Relaxed structures: F-43m BN(100) on I-42m Cu2CdSnS4(001)

10 cells of BN(100) on 2 of Cu2CdSnS4(001), with [02-1] along [110]; the film is strained by −2.6% and −2.6% in the plane and +1.2% along its normal. The learned potential PET-MAD placed the film on the substrate, for up to three pairs of terminations. DFT then relaxed up to 6 Å on each side of the interface, with the rest of the substrate held and the rest of the film rigid, and the same atoms of each slab alone.

The strained slab of F-43m BN(100) alone (80 B and 80 N atoms), relaxed in r2SCAN+rVV10:
160
Lattice="5.559 5.559 0 -5.559 5.559 0 0 0 28" pbc="T T F"
N -1.184 1.342 6.712
N 3.263 3.564 6.716
N -0.073 4.677 6.712
N -3.41 5.792 6.715
N 1.039 8.011 6.713
B 0.365 3.801 7.65
B 0.603 8.889 7.649
B -1.621 2.218 7.65
B 2.825 4.442 7.652
B -2.97 4.915 7.651
B -0.509 5.552 7.651
B 4.813 6.025 7.65
B -3.848 6.669 7.652
B 1.478 7.137 7.652
B -1.856 8.248 7.654
N 0.482 0.784 8.513
N -0.626 3.007 8.512
N -3.965 4.125 8.511
N 1.595 4.12 8.511
N -1.74 5.235 8.512
N 3.819 5.234 8.511
N 0.482 6.347 8.513
N -2.853 7.459 8.513
N 2.709 7.458 8.512
N -0.624 8.569 8.513
B -0.06 1.902 9.438
B 2.137 3.004 9.438
B -1.196 4.115 9.433
B -4.53 5.228 9.439
B 1.053 5.24 9.437
B 3.252 6.34 9.434
B -2.284 6.352 9.437
B -0.083 7.452 9.44
B 2.163 8.577 9.434
B -1.171 9.687 9.436
N -1.186 1.341 10.345
N 1.039 2.453 10.349
N -2.296 3.566 10.346
N 3.264 3.566 10.343
N -0.074 4.677 10.342
N -3.407 5.79 10.345
N 2.155 5.791 10.347
N -1.184 6.901 10.349
N 1.042 8.015 10.345
N -0.072 10.237 10.348
B -1.739 2.454 11.259
B 0.484 3.566 11.259
B -2.851 4.678 11.259
B 2.708 4.678 11.259
B -0.628 5.79 11.259
B 4.931 5.79 11.259
B -3.963 6.902 11.259
B 1.596 6.902 11.259
B -1.739 8.013 11.259
B 0.484 9.125 11.259
N 0.484 0.787 12.173
N -0.628 3.01 12.173
N -3.963 4.122 12.173
N 1.596 4.122 12.173
N -1.739 5.234 12.173
N 3.82 5.234 12.173
N 0.484 6.346 12.173
N -2.851 7.457 12.173
N 2.708 7.457 12.173
N -0.628 8.569 12.173
B -0.072 1.898 13.087
B 2.152 3.01 13.087
B -1.184 4.122 13.087
B -4.519 5.234 13.087
B 1.04 5.234 13.087
B -2.295 6.346 13.087
B 3.264 6.346 13.087
B -0.072 7.457 13.087
B 2.152 8.569 13.087
B -1.184 9.681 13.087
N -1.183 1.343 14.001
N 1.04 2.454 14.001
N -2.295 3.566 14.001
N 3.264 3.566 14.001
N -0.072 4.678 14.001
N -3.407 5.79 14.001
N 2.152 5.79 14.001
N -1.184 6.902 14.001
N 1.04 8.013 14.001
N -0.072 10.237 14.001
B -1.739 2.454 14.915
B 0.484 3.566 14.915
B -2.851 4.678 14.915
B 2.708 4.678 14.915
B -0.628 5.79 14.915
B 4.931 5.79 14.915
B -3.963 6.902 14.915
B 1.596 6.902 14.915
B -1.739 8.013 14.915
B 0.484 9.125 14.915
N 0.484 0.787 15.828
N -0.628 3.01 15.828
N -3.963 4.122 15.828
N 1.596 4.122 15.828
N -1.739 5.234 15.828
N 3.82 5.234 15.828
N 0.484 6.346 15.828
N -2.851 7.457 15.828
N 2.708 7.457 15.828
N -0.628 8.569 15.828
B -0.072 1.898 16.742
B 2.152 3.01 16.742
B -1.184 4.122 16.742
B -4.519 5.234 16.742
B 1.04 5.234 16.742
B -2.295 6.346 16.742
B 3.264 6.346 16.742
B -0.072 7.457 16.742
B 2.152 8.569 16.742
B -1.184 9.681 16.742
N -1.185 1.342 17.653
N 1.039 2.454 17.66
N -2.296 3.566 17.66
N 3.263 3.566 17.653
N -0.073 4.678 17.653
N -3.408 5.789 17.653
N 2.151 5.79 17.66
N -1.184 6.901 17.66
N 1.039 8.013 17.653
N -0.073 10.237 17.66
B -1.733 2.439 18.553
B 0.476 3.582 18.553
B -2.86 4.693 18.553
B 2.715 4.663 18.553
B -0.621 5.774 18.553
B 4.923 5.805 18.553
B -3.956 6.886 18.553
B 1.588 6.917 18.553
B -1.748 8.029 18.553
B 0.491 9.11 18.553
N 0.483 0.786 19.488
N -0.63 3.01 19.488
N -3.965 4.121 19.488
N 1.595 4.122 19.488
N -1.741 5.234 19.488
N 3.817 5.233 19.488
N 0.482 6.345 19.488
N -2.853 7.457 19.488
N 2.706 7.457 19.488
N -0.629 8.569 19.488
B 0.161 2.016 20.333
B 1.913 2.892 20.333
B -1.422 4.003 20.333
B -4.758 5.115 20.333
B 1.273 5.351 20.333
B 3.025 6.227 20.333
B -2.063 6.463 20.333
B -0.31 7.339 20.333
B 2.385 8.687 20.333
B -0.951 9.798 20.333
N 1.036 2.456 21.302
N -2.3 3.568 21.302
N 2.148 5.792 21.302
N -1.188 6.904 21.302
N -0.076 10.239 21.302
